Relaxed structures: C2/c Bi2Se3O10(100) on F-43m ZnS(110)

2 cells of Bi2Se3O10(100) on 6 of ZnS(110), with [010] along [1-10]; the film is strained by +2.4% and +0.3% in the plane and −0.5% along its normal. The learned potential PET-MAD placed the film on the substrate, for up to three pairs of terminations. DFT then relaxed up to 6 Å on each side of the interface, with the rest of the substrate held and the rest of the film rigid, and the same atoms of each slab alone.

The interface (24 Bi, 120 O, 60 S, 36 Se and 60 Zn atoms), relaxed in r2SCAN+rVV10:
300
Lattice="7.595 0 0 0 16.1114 0 0 0 56" pbc="T T F"
S 3.796 4.121 7.229
S 7.593 4.121 7.229
S 3.796 9.491 7.229
S 7.593 9.491 7.229
S 3.796 14.861 7.229
S 7.593 14.861 7.229
Zn 1.896 3.067 7.794
Zn 5.693 3.067 7.794
Zn 1.896 8.438 7.794
Zn 5.693 8.438 7.794
Zn 1.896 13.809 7.794
Zn 5.693 13.809 7.794
Zn 0.002 5.366 9.169
Zn 3.799 5.366 9.169
Zn 0.002 10.737 9.169
Zn 3.799 10.737 9.169
Zn 0.002 16.107 9.169
Zn 3.799 16.107 9.169
S 1.9 1.343 9.27
S 5.697 1.343 9.27
S 1.9 6.714 9.27
S 5.697 6.714 9.27
S 1.9 12.084 9.27
S 5.697 12.084 9.27
S 0.001 4.047 11.127
S 3.799 4.047 11.127
S 0.001 9.418 11.127
S 3.799 9.418 11.127
S 0.001 14.788 11.127
S 3.799 14.788 11.127
Zn 1.9 2.696 11.177
Zn 5.697 2.696 11.177
Zn 1.9 8.066 11.177
Zn 5.697 8.066 11.177
Zn 1.9 13.437 11.177
Zn 5.697 13.437 11.177
Zn 0 0 13.047
Zn 3.798 0 13.047
S 1.899 1.343 13.047
S 5.696 1.343 13.047
Zn 0 5.37 13.047
Zn 3.798 5.37 13.047
S 1.899 6.713 13.047
S 5.696 6.713 13.047
Zn 0 10.741 13.047
Zn 3.798 10.741 13.047
S 1.899 12.084 13.047
S 5.696 12.084 13.047
Zn 1.899 2.685 14.946
Zn 5.696 2.685 14.946
S 0 4.028 14.946
S 3.798 4.028 14.946
Zn 1.899 8.056 14.946
Zn 5.696 8.056 14.946
S 0 9.398 14.946
S 3.798 9.398 14.946
Zn 1.899 13.426 14.946
Zn 5.696 13.426 14.946
S 0 14.769 14.946
S 3.798 14.769 14.946
Zn 0 0 16.845
Zn 3.798 0 16.845
S 1.899 1.343 16.845
S 5.696 1.343 16.845
Zn 0 5.37 16.845
Zn 3.798 5.37 16.845
S 1.899 6.713 16.845
S 5.696 6.713 16.845
Zn 0 10.741 16.845
Zn 3.798 10.741 16.845
S 1.899 12.084 16.845
S 5.696 12.084 16.845
Zn 1.899 2.685 18.744
Zn 5.696 2.685 18.744
S 0 4.028 18.744
S 3.798 4.028 18.744
Zn 1.899 8.056 18.744
Zn 5.696 8.056 18.744
S 0 9.398 18.744
S 3.798 9.398 18.744
Zn 1.899 13.426 18.744
Zn 5.696 13.426 18.744
S 0 14.769 18.744
S 3.798 14.769 18.744
S 1.901 1.35 20.641
Zn 0.009 5.436 20.58
Zn 3.783 5.43 20.587
Zn 3.801 10.731 20.646
Zn 7.591 10.736 20.638
S 1.899 12.065 20.646
S 5.695 12.082 20.622
S 5.699 1.338 20.661
S 1.899 6.772 20.683
S 5.693 6.751 20.69
Zn 0.025 16.086 20.657
Zn 3.78 16.09 20.651
Zn 5.675 2.888 22.405
S 0.032 4.061 22.487
S 3.729 4.062 22.501
Zn 5.707 13.414 22.537
S 0.059 14.701 22.519
S 3.747 14.694 22.504
Zn 1.874 2.62 22.583
S 0.006 9.423 22.552
S 3.822 9.43 22.571
Zn 1.915 8.122 22.655
Zn 5.707 8.089 22.675
Zn 1.91 13.258 22.663
Zn 3.8 5.746 24.015
Zn 0.037 5.753 23.987
S 5.62 1.225 24.072
Zn 3.543 0.043 24.219
Zn 0.05 0.074 24.239
Zn 0.025 11.003 24.268
Zn 3.927 10.987 24.323
S 1.812 1.457 24.544
S 5.767 12.324 24.497
S 5.721 6.737 24.616
S 1.913 6.813 24.608
S 1.967 12.126 24.664
O 4.485 9.566 25.777
O 7.297 9.59 25.812
O 4.133 15.931 26.197
O 6.932 15.999 26.235
Se 5.461 0.808 26.383
Se 5.88 9.789 26.607
O 5.087 2.44 26.691
O 5.848 11.285 27.333
O 5.814 8.744 27.922
Se 1.758 1.677 28.02
O 3.264 4.08 28.05
Se 2.758 5.679 28.079
Se 1.754 9.689 28.107
O 5.645 0.607 28.176
O 1.218 8.057 28.17
Se 2.775 13.6 28.163
O 1.325 0.033 28.274
O 3.241 11.974 28.313
Bi 7.05 15.08 28.584
O 0.555 2.529 28.865
Bi 4.936 2.698 28.994
Bi 7.097 6.994 28.958
O 0.574 10.467 29.046
O 3.924 6.42 29.087
O 3.946 14.398 29.13
O 3.018 1.633 29.231
O 1.38 5.582 29.198
O 3.026 9.498 29.287
O 1.423 13.59 29.252
Bi 4.867 10.836 29.371
O 6.626 4.862 30.508
O 6.493 12.796 30.535
O 7.408 15.954 30.594
O 4.968 0.873 30.73
O 5.178 8.642 30.656
Bi 0.946 3.665 30.839
O 0.055 7.902 30.826
O 4.099 3.991 30.862
Bi 3.261 7.511 30.949
Bi 0.903 11.751 30.878
Bi 3.214 15.621 30.889
O 4.019 12.096 31.098
O 6.826 2.353 31.389
O 6.783 10.351 31.59
Se 6.417 0.72 31.668
Se 5.333 4.674 31.765
Se 6.474 8.705 31.815
O 4.906 14.504 31.804
O 4.896 6.316 31.875
Se 5.314 12.859 31.876
O 1.91 1.785 32.187
O 2.079 5.812 32.176
O 1.91 9.841 32.187
O 2.079 13.867 32.176
O 3.771 0.348 33.254
O 0.227 4.368 33.25
O 3.771 8.404 33.254
O 0.227 12.424 33.25
Se 1.156 5.694 33.544
Se 1.156 13.75 33.544
Se 2.838 1.671 33.552
Se 2.838 9.727 33.552
O 3.773 2.994 33.846
O 0.215 7.011 33.844
O 3.773 11.05 33.846
O 0.215 15.067 33.844
O 1.91 1.562 34.918
O 2.089 5.589 34.906
O 1.91 9.618 34.918
O 2.089 13.644 34.906
Se 6.343 2.682 35.323
Se 5.232 6.713 35.32
Se 6.343 10.738 35.323
Se 5.232 14.768 35.32
O 6.747 1.038 35.354
O 4.828 5.07 35.357
O 6.747 9.093 35.354
O 4.828 13.126 35.357
Bi 3.155 3.807 36.179
Bi 0.828 7.835 36.175
Bi 3.155 11.862 36.179
Bi 0.828 15.89 36.175
O 7.56 3.407 36.283
O 4.014 7.439 36.277
O 7.56 11.463 36.283
O 4.014 15.495 36.277
O 5.064 2.621 36.539
O 6.512 6.653 36.538
O 5.064 10.677 36.539
O 6.512 14.709 36.538
O 2.717 1.7 37.783
O 1.265 5.733 37.779
O 2.717 9.755 37.783
O 1.265 13.789 37.779
O 0.219 0.907 38.04
O 3.761 4.945 38.043
O 0.219 8.962 38.04
O 3.761 13 38.043
Bi 4.625 0.511 38.145
Bi 6.952 4.548 38.141
Bi 4.625 8.567 38.145
Bi 6.952 12.604 38.141
Se 1.434 1.635 38.998
O 1.02 3.276 38.97
Se 2.543 5.67 39
O 2.948 7.314 38.971
Se 1.434 9.691 38.998
O 1.02 11.331 38.97
Se 2.543 13.726 39
O 2.948 15.37 38.971
O 5.876 2.763 39.403
O 5.708 6.791 39.414
O 5.876 10.818 39.403
O 5.708 14.847 39.414
O 4.025 1.319 40.477
O 7.568 5.355 40.481
O 4.025 9.374 40.477
O 7.568 13.41 40.481
Se 4.954 2.645 40.771
Se 6.636 6.678 40.779
Se 4.954 10.7 40.771
Se 6.636 14.733 40.779
O 4.012 3.962 41.071
O 7.571 8.001 41.072
O 4.012 12.018 41.071
O 7.571 16.056 41.072
O 5.887 2.539 42.133
O 5.708 6.568 42.145
O 5.887 10.595 42.133
O 5.708 14.624 42.145
Se 1.455 3.562 42.557
O 2.901 5.987 42.627
Se 2.506 7.655 42.61
Se 1.455 11.618 42.557
O 2.901 14.043 42.627
Se 2.506 15.711 42.61
O 0.989 1.958 42.754
O 0.989 10.014 42.754
Bi 6.852 0.661 43.44
Bi 4.599 4.795 43.402
Bi 6.852 8.716 43.44
Bi 4.599 12.851 43.402
O 3.699 0.338 43.526
O 3.699 8.394 43.526
O 2.808 3.462 43.635
O 0.328 4.422 43.559
O 2.808 11.517 43.635
O 0.328 12.478 43.559
O 1.176 7.541 43.799
O 1.176 15.596 43.799
O 4.886 2.671 45.089
O 6.36 6.793 45.06
O 4.886 10.727 45.089
O 6.36 14.849 45.06
O 3.877 5.887 45.24
O 3.877 13.943 45.24
O 7.344 1.777 45.366
Bi 0.777 5.492 45.35
O 7.344 9.833 45.366
Bi 0.777 13.547 45.35
Bi 3.011 1.611 45.466
Bi 3.011 9.666 45.466
O 6.622 4.295 46.033
O 6.622 12.351 46.033
O 1.895 3.711 46.191
Se 5.053 6.63 46.237
O 1.895 11.767 46.191
Se 5.053 14.685 46.237
O 4.527 0.168 46.335
Se 6.207 2.661 46.266
O 4.527 8.224 46.335
Se 6.207 10.716 46.266
O 3.374 2.278 47.641
O 3.374 10.333 47.641
Se 2.406 3.643 47.858
Se 2.406 11.698 47.858
O 3.259 4.974 48.172
O 3.259 13.03 48.172
O 1.102 3.357 48.752
O 1.102 11.412 48.752

The strained slab of C2/c Bi2Se3O10(100) alone (24 Bi, 120 O and 36 Se atoms), relaxed in r2SCAN+rVV10:
180
Lattice="7.595 0 0 0 16.1114 0 0 0 38.4" pbc="T T F"
O 6.756 0.978 7.664
O 6.756 9.034 7.665
O 4.579 7.414 8.201
O 4.579 15.47 8.201
Se 5.424 0.693 8.51
Se 5.424 8.748 8.511
O 4.449 2.056 8.719
O 4.449 10.112 8.72
O 3.299 4.168 9.995
O 3.299 12.223 9.995
Se 1.616 1.684 10.053
Se 2.769 5.761 10.098
Se 1.616 9.74 10.053
Se 2.769 13.816 10.098
O 5.906 0.631 10.193
O 5.906 8.687 10.193
O 1.198 0.046 10.287
O 1.198 8.102 10.287
O 0.473 2.564 10.943
Bi 4.795 2.719 10.889
O 0.473 10.62 10.943
Bi 4.795 10.775 10.889
Bi 7.053 6.923 10.99
Bi 7.053 14.979 10.989
O 3.95 6.503 11.095
O 3.95 14.558 11.095
O 2.913 1.669 11.255
O 1.471 5.606 11.285
O 2.912 9.725 11.255
O 1.471 13.661 11.285
O 6.631 4.857 12.53
O 6.63 12.912 12.531
O 4.995 0.885 12.724
O 4.996 8.94 12.725
O 4.103 4.014 12.82
O 7.474 7.961 12.798
O 4.102 12.069 12.821
O 7.474 16.017 12.797
Bi 0.952 3.675 12.887
Bi 3.22 7.581 12.936
Bi 0.952 11.73 12.887
Bi 3.22 15.637 12.936
O 6.824 2.385 13.582
O 6.825 10.44 13.584
Se 5.306 4.739 13.733
O 4.909 6.41 13.735
Se 5.306 12.794 13.734
O 4.909 14.465 13.736
Se 6.353 0.782 13.793
Se 6.354 8.837 13.795
O 1.927 1.799 14.204
O 2.095 5.826 14.192
O 1.927 9.855 14.204
O 2.095 13.882 14.192
O 3.788 0.362 15.27
O 0.244 4.382 15.267
O 3.788 8.418 15.27
O 0.244 12.438 15.267
Se 2.855 1.685 15.568
Se 1.173 5.708 15.561
Se 2.855 9.741 15.568
Se 1.173 13.764 15.561
O 3.79 3.008 15.862
O 0.232 7.025 15.86
O 3.79 11.064 15.862
O 0.232 15.081 15.86
O 1.927 1.576 16.934
O 2.106 5.603 16.923
O 1.927 9.632 16.934
O 2.106 13.659 16.923
Se 6.359 2.696 17.339
Se 5.249 6.727 17.336
Se 6.359 10.752 17.339
Se 5.249 14.783 17.336
O 6.764 1.052 17.371
O 4.845 5.084 17.373
O 6.764 9.107 17.371
O 4.845 13.14 17.373
Bi 3.171 3.821 18.195
Bi 0.844 7.849 18.191
Bi 3.171 11.876 18.195
Bi 0.844 15.904 18.191
O 7.577 3.421 18.299
O 4.031 7.453 18.294
O 7.577 11.477 18.299
O 4.031 15.509 18.294
O 5.08 2.635 18.555
O 6.529 6.667 18.555
O 5.08 10.691 18.555
O 6.529 14.723 18.555
O 2.733 1.714 19.8
O 1.282 5.747 19.796
O 2.733 9.77 19.8
O 1.282 13.803 19.796
O 0.236 0.921 20.056
O 3.777 4.959 20.059
O 0.236 8.977 20.056
O 3.777 13.015 20.059
Bi 4.642 0.525 20.161
Bi 6.968 4.562 20.157
Bi 4.642 8.581 20.161
Bi 6.968 12.618 20.157
Se 1.451 1.649 21.015
O 1.037 3.29 20.986
Se 2.56 5.684 21.016
O 2.965 7.329 20.988
Se 1.451 9.705 21.015
O 1.037 11.345 20.986
Se 2.56 13.74 21.016
O 2.965 15.384 20.988
O 5.893 2.777 21.419
O 5.724 6.805 21.431
O 5.893 10.832 21.419
O 5.724 14.861 21.431
O 4.041 1.333 22.494
O 7.585 5.369 22.497
O 4.041 9.389 22.494
O 7.585 13.425 22.497
Se 4.971 2.659 22.788
Se 6.653 6.692 22.795
Se 4.971 10.715 22.788
Se 6.653 14.747 22.795
O 4.029 3.976 23.087
O 7.587 8.015 23.089
O 4.029 12.032 23.087
O 7.587 16.07 23.089
O 5.903 2.554 24.15
O 5.903 10.609 24.15
O 5.724 6.582 24.161
O 5.724 14.638 24.161
Se 1.472 3.577 24.573
O 2.917 6.001 24.643
Se 2.523 7.669 24.626
Se 1.472 11.632 24.573
O 2.917 14.057 24.643
Se 2.523 15.725 24.626
O 1.005 1.972 24.771
O 1.005 10.028 24.771
Bi 4.615 4.809 25.418
Bi 4.615 12.865 25.418
O 3.715 0.352 25.542
Bi 6.869 0.675 25.457
O 3.715 8.408 25.542
Bi 6.869 8.73 25.457
O 0.345 4.436 25.575
O 0.345 12.492 25.575
O 2.824 3.476 25.652
O 2.824 11.531 25.652
O 1.192 7.555 25.816
O 1.192 15.611 25.816
O 4.903 2.685 27.106
O 6.377 6.807 27.077
O 4.903 10.741 27.106
O 6.377 14.863 27.077
O 3.893 5.901 27.256
O 3.893 13.957 27.256
O 7.361 1.791 27.382
Bi 0.793 5.506 27.367
O 7.361 9.847 27.382
Bi 0.793 13.562 27.367
Bi 3.028 1.625 27.482
Bi 3.028 9.681 27.482
O 6.639 4.309 28.049
O 6.639 12.365 28.049
O 1.912 3.725 28.207
O 1.912 11.781 28.207
Se 6.223 2.675 28.283
Se 5.069 6.644 28.253
Se 6.223 10.73 28.283
Se 5.069 14.7 28.253
O 4.543 0.182 28.351
O 4.543 8.238 28.351
O 3.391 2.292 29.657
O 3.391 10.348 29.657
Se 2.422 3.657 29.874
Se 2.422 11.713 29.874
O 3.276 4.988 30.188
O 3.276 13.044 30.188
O 1.118 3.371 30.768
O 1.118 11.427 30.768
